Relaxed structures from a DFT study of a free-standing (111) film of 5 cation layers cut from monoclinic (P21/c) ZrO2; with 1 H2O taken up on each face per 49 Å² cell

They can include metastable forms, forms that only their symmetry keeps from distorting, and reference structures, such as a clean host or a free molecule. Many lattices were held, and may come from another functional. Learned potentials proposed many of the starting structures, and made any amorphous part.

A film (4 H, 42 O and 20 Zr atoms), relaxed in r2SCAN+rVV10:
66
Lattice="7.3283 0 0 -3.1496 6.743 0 0 0 30.2" pbc="T T F"
H 3.453 5.126 6.995
O 4.071 4.73 7.617
H -2.046 5.635 7.867
O -1.229 6.108 8.254
O -0.322 1.226 8.649
O 1.614 5.517 8.561
O 3.467 2.011 8.857
Zr 5.204 0.683 9.308
Zr 1.619 1.147 9.325
Zr 3.246 4.174 9.416
Zr -0.104 4.827 9.579
O 1.3 3.254 9.863
O 5.304 4.134 9.988
O 0.06 6.66 10.425
O 3.097 5.966 10.555
O 5.491 1.62 11.106
O 1.104 1.024 11.331
O 3.298 3.391 11.521
O -0.114 4.414 11.728
Zr 5.289 3.42 12.035
Zr 1.423 2.987 12.184
Zr 6.549 0.219 12.32
Zr -0.481 6.535 12.471
O -2.37 5.539 12.769
O 1.51 6.554 12.978
O -0.474 2.213 13.168
O 2.404 1.54 13.457
O 1.847 3.994 13.922
O 4.7 3.28 14.136
O -0.416 5.65 14.424
O 3.479 6.692 14.578
Zr -2.336 5.231 15.001
Zr 1.579 5.725 14.984
Zr 6.26 2.067 15.217
Zr 2.847 2.561 15.199
O 4.36 1.1 15.623
O 0.927 2.142 15.776
O 3.139 4.512 16.065
O -1.337 3.798 16.278
O -1.893 6.252 16.744
O 0.985 5.579 17.033
O 6.33 1.238 17.223
O 2.882 2.253 17.431
Zr 0.992 1.257 17.729
Zr 4.441 0.83 17.88
Zr -0.912 4.805 18.016
Zr 2.551 4.372 18.167
O 0.625 3.378 18.473
O 4.542 4.4 18.68
O 2.557 0.025 18.869
O 2.349 6.172 19.094
O 4.743 1.825 19.645
O 0.451 1.132 19.775
O 2.536 3.658 20.213
O -0.788 4.538 20.336
Zr 0.615 2.965 20.621
Zr 4.594 3.618 20.784
Zr 5.785 0.366 20.891
Zr -1.107 6.645 20.875
O 4.373 5.781 21.342
O 6.226 2.276 21.639
O 0.834 6.567 21.551
O 1.739 1.684 21.946
H 2.556 2.157 22.333
O 3.768 3.061 22.583
H 4.386 2.665 23.205

A film (4 H, 42 O and 20 Zr atoms), relaxed in r2SCAN+rVV10:
66
Lattice="7.3283 0 0 -3.1496 6.743 0 0 0 30.2" pbc="T T F"
H 3.445 5.117 6.99
O 4.064 4.722 7.611
H -2.053 5.627 7.86
O -1.236 6.1 8.247
O -0.329 1.22 8.64
O 1.606 5.51 8.554
O 3.46 2.004 8.852
Zr 5.198 0.677 9.298
Zr 1.612 1.14 9.318
Zr 3.239 4.168 9.412
Zr -0.111 4.819 9.572
O 1.293 3.247 9.857
O 5.297 4.127 9.982
O 0.053 6.652 10.417
O 3.092 5.962 10.545
O 5.481 1.612 11.098
O 1.097 1.017 11.324
O 3.29 3.388 11.517
O -0.122 4.405 11.722
Zr 5.282 3.411 12.029
Zr 1.416 2.978 12.181
Zr 6.54 0.211 12.311
Zr -0.489 6.527 12.463
O -2.378 5.532 12.762
O 1.502 6.54 12.968
O -0.483 2.203 13.162
O 2.4 1.532 13.449
O 1.833 3.981 13.922
O 4.691 3.271 14.129
O -0.426 5.648 14.42
O 3.469 6.681 14.573
Zr -2.345 5.221 14.992
Zr 1.57 5.715 14.977
Zr 6.251 2.057 15.214
Zr 2.839 2.548 15.197
O 4.354 1.09 15.619
O 0.919 2.122 15.771
O 3.134 4.497 16.059
O -1.339 3.792 16.266
O -1.913 6.236 16.744
O 0.98 5.569 17.028
O 6.318 1.244 17.229
O 2.871 2.237 17.427
Zr 0.985 1.242 17.726
Zr 4.432 0.814 17.882
Zr -0.922 4.79 18.011
Zr 2.548 4.36 18.162
O 0.612 3.367 18.466
O 4.541 4.38 18.689
O 2.551 0.001 18.866
O 2.358 6.165 19.085
O 4.69 1.795 19.664
O 0.463 1.115 19.776
O 2.525 3.648 20.187
O -0.798 4.526 20.344
Zr 0.611 2.955 20.608
Zr 4.589 3.586 20.794
Zr 5.783 0.345 20.893
Zr -1.104 6.624 20.875
O 4.366 5.776 21.362
O 6.224 2.247 21.601
O 0.833 6.528 21.553
O 1.767 1.686 21.943
H 2.557 2.151 22.354
O 3.798 3.196 22.634
H 3.479 3.895 23.21

A film (4 H, 42 O and 20 Zr atoms), relaxed in r2SCAN+rVV10:
66
Lattice="7.3283 0 0 -3.1496 6.743 0 0 0 30" pbc="T T F"
H 3.459 5.117 7.023
O 4.079 4.722 7.644
H -2.039 5.624 7.889
O -1.22 6.098 8.274
O 1.62 5.507 8.584
O -0.315 1.213 8.672
O 3.475 2.001 8.879
Zr 5.211 0.674 9.333
Zr 1.626 1.136 9.345
Zr 3.253 4.164 9.443
Zr -0.098 4.816 9.601
O 1.306 3.243 9.886
O 5.308 4.132 10.017
O 0.064 6.65 10.447
O 3.098 5.954 10.582
O 5.504 1.616 11.128
O 1.109 1.011 11.351
O 3.305 3.368 11.546
O -0.106 4.403 11.75
Zr 5.293 3.413 12.071
Zr 1.426 2.973 12.204
Zr 6.556 0.213 12.341
Zr -0.482 6.521 12.491
O -2.367 5.529 12.793
O 1.511 6.548 12.995
O -0.468 2.207 13.197
O 2.388 1.518 13.493
O 1.866 3.984 13.934
O 4.706 3.275 14.17
O -0.409 5.62 14.441
O 3.486 6.688 14.592
Zr -2.33 5.236 15.045
Zr 1.587 5.714 14.984
Zr 2.844 2.549 15.223
Zr 6.276 2.06 15.25
O 4.363 1.085 15.638
O 0.92 2.181 15.833
O 3.132 4.513 16.09
O -1.362 3.785 16.327
O -1.871 6.282 16.766
O 0.969 5.553 17.033
O 6.343 1.169 17.234
O 2.888 2.25 17.437
Zr 0.975 1.293 17.829
Zr 4.425 0.804 17.857
Zr -0.873 4.829 18.018
Zr 2.515 4.339 18.163
O 0.627 3.391 18.519
O 4.535 4.418 18.68
O 2.542 0.07 18.888
O 2.278 6.113 19.148
O 4.839 1.838 19.534
O 0.453 1.148 19.908
O 2.605 3.468 20.187
O -0.799 4.617 20.288
Zr 4.601 3.657 20.617
Zr 5.767 0.446 20.867
Zr 0.62 3.125 20.887
Zr -1.183 6.653 20.885
O 4.305 5.683 21.355
O 3.928 0.012 21.552
O 5.99 2.395 21.633
O 1.508 1.534 22.152
O 1.037 4.144 22.524
H 1.004 5.114 22.47
H 1.887 1.849 22.977
